Relaxed crystal structures

Cs2Mn3S4 (C222), relaxed in r2SCAN:
{"group": "C222", "cell": {"a": 5.788, "b": 14.164, "c": 5.784}, "sites": [["Mn", "2a", 0, 0, 0], ["Mn", "2b", 0.5, 0, 0], ["Mn", "2d", 0, 0, 0.5], ["Cs", "4k", 0.25, 0.25, 0.7435], ["S", "8l", 0.2388, 0.0927, 0.2384]]}

Cs2CoMn2S4 (C222), relaxed in r2SCAN:
{"group": "C222", "cell": {"a": 5.751, "b": 14.098, "c": 5.646}, "sites": [["Mn", "2a", 0, 0, 0], ["Mn", "2b", 0.5, 0, 0], ["Co", "2d", 0, 0, 0.5], ["Cs", "4k", 0.25, 0.25, 0.745], ["S", "8l", 0.2393, 0.0905, 0.2497]]}

CsMn3S4 (P2), relaxed in r2SCAN:
{"group": "P2", "cell": {"a": 5.698, "b": 5.704, "c": 7.685, "beta": 110.72}, "sites": [["Mn", "1a", 0, 0, 0], ["Mn", "1c", 0.5, 0.0026, 0], ["Mn", "1a", 0, 0.4965, 0], ["Cs", "1d", 0.5, 0.7357, 0.5], ["S", "2e", 0.3268, 0.2445, 0.1687], ["S", "2e", 0.8327, 0.7518, 0.1653]]}

RbMn2FeS4 (P2), relaxed in r2SCAN:
{"group": "P2", "cell": {"a": 5.615, "b": 5.433, "c": 7.566, "beta": 111.1}, "sites": [["Mn", "1a", 0, 0, 0], ["Mn", "1c", 0.5, 0.0093, 0], ["Fe", "1a", 0, 0.5, 0], ["Rb", "1d", 0.5, 0.7437, 0.5], ["S", "2e", 0.3186, 0.2496, 0.187], ["S", "2e", 0.8565, 0.7508, 0.1832]]}

K2Mn3S4 (C222), relaxed in r2SCAN:
{"group": "C222", "cell": {"a": 5.629, "b": 13.214, "c": 5.624}, "sites": [["Mn", "2a", 0, 0, 0], ["Mn", "2b", 0.5, 0, 0], ["Mn", "2d", 0, 0, 0.5], ["K", "4k", 0.25, 0.25, 0.7478], ["S", "8l", 0.2398, 0.1031, 0.2399]]}

Na2Mn3S4 (I-42m), relaxed in r2SCAN:
{"group": "I-42m", "cell": {"a": 5.798, "c": 12.623}, "sites": [["Na", "4e", 0, 0, 0.2639], ["Mn", "2a", 0, 0, 0], ["Mn", "4c", 0, 0.5, 0], ["S", "8i", 0.2373, 0.2373, 0.1033]]}

Li2Mn3S4 (I-42m), relaxed in r2SCAN:
{"group": "I-42m", "cell": {"a": 5.713, "c": 11.102}, "sites": [["Li", "4e", 0, 0, 0.2674], ["Mn", "2a", 0, 0, 0], ["Mn", "4c", 0, 0.5, 0], ["S", "8i", 0.2374, 0.2374, 0.1202]]}

NaLiMn3S4 (P-42m), relaxed in r2SCAN:
{"group": "P-42m", "cell": {"a": 5.758, "c": 5.957}, "sites": [["Li", "1c", 0, 0, 0.5], ["Na", "1b", 0.5, 0.5, 0.5], ["Mn", "1a", 0, 0, 0], ["Mn", "2e", 0.5, 0, 0], ["S", "4n", 0.2344, 0.2344, 0.2231]]}

K2Mn3S4 (C222), relaxed in PBEsol:
{"group": "C222", "cell": {"a": 5.395, "b": 12.954, "c": 5.391}, "sites": [["Mn", "2a", 0, 0, 0], ["Mn", "2b", 0.5, 0, 0], ["Mn", "2d", 0, 0, 0.5], ["K", "4k", 0.25, 0.25, 0.7482], ["S", "8l", 0.2385, 0.1022, 0.2384]]}

NaLiMn3S4 (Fmm2), relaxed in r2SCAN:
{"group": "Fmm2", "cell": {"a": 8.39, "b": 7.947, "c": 11.747}, "sites": [["Mn", "4a", 0, 0, 0], ["Mn", "8b", 0.25, 0.25, 0.0011], ["S", "8d", 0.2226, 0, 0.1176], ["S", "8c", 0, 0.2516, 0.8947], ["Li", "4a", 0, 0, 0.2643], ["Na", "4a", 0, 0, 0.729]]}

BaMn3S4 (P2), relaxed in r2SCAN:
{"group": "P2", "cell": {"a": 5.513, "b": 5.538, "c": 7.135, "beta": 112.08}, "sites": [["Mn", "1a", 0, 0, 0], ["Mn", "1c", 0.5, 0.0173, 0], ["Mn", "1a", 0, 0.4978, 0], ["Ba", "1d", 0.5, 0.7487, 0.5], ["S", "2e", 0.3402, 0.2401, 0.2134], ["S", "2e", 0.8563, 0.7592, 0.2053]]}
